Crystal record: Cs3HBr2 (P-6m2)

Cs3HBr2 was built from Cs3ClBr2 (P-6m2; itself a randomly generated crystal) by replacing Cl by H.

Structure relaxed by PBE in the program GPAW. Also run on that structure: the hybrid HSE03 (VASP). Relaxed separately: the machine-learned potential PET-MAD-S 1.6.

Computing times, on virtual CPUs of a shared server
Method | k-points | One run
PBE (GPAW) | 6×6×2 | 48 s on 2 CPUs
r2SCAN (GPAW) | 6×6×2 | 3.6 min on 2 CPUs
HSE03 (VASP) | 3×3×1 | not given
PET-MAD-S 1.6 | n/a | under 1 s on 1 CPU
One run is the wall time to compute the 6-atom cell from scratch, at fixed geometry with those k-points, plus any analysis of its bands, orbitals and charges, which differs between methods.

The HSE03 k-mesh misses a band edge, which was reached by a step of 0.35 eV along the PBE bands. The formation energy's elemental references include the Br2 molecule.

data_Cs3HBr2
_symmetry_space_group_name_H-M 'P-6m2'
_symmetry_Int_Tables_number 187
_cell_length_a 4.875
_cell_length_b 4.875
_cell_length_c 13.214
_cell_angle_alpha 90
_cell_angle_beta 90
_cell_angle_gamma 120
loop_
_atom_site_label
_atom_site_fract_x
_atom_site_fract_y
_atom_site_fract_z
H1 0 0 0
Br1 0.3333 0.6667 0.3239
Cs1 0.6667 0.3333 0.1485
Cs2 0.6667 0.3333 0.5

Property | Method and value
Band gap (eV) | PBE gives 2.72, HSE03 gives 3.43
Formation energy (eV/atom) | PBE gives −1.265, PET-MAD-S 1.6 gives −1.463
Volume per atom (Å³) | PBE gives 45.33, PET-MAD-S 1.6 gives 43.51
Bulk modulus (GPa) | PET-MAD-S 1.6 gives 11
Harmonic-mean electron mass (m_e) | PBE gives 0.438
Shear modulus (GPa) | PET-MAD-S 1.6 gives 4

In PBE the gap is indirect; the valence edge is mainly H s; the conduction edge is mainly Cs s and Br s. Local-orbital LDA in the program SIESTA disagrees on the volume per atom, giving 38.50 Å³.

At 0 K, PBE finds almost no stiffness against one strain, though local-orbital LDA in the program SIESTA finds no imaginary vibration at the zone centre.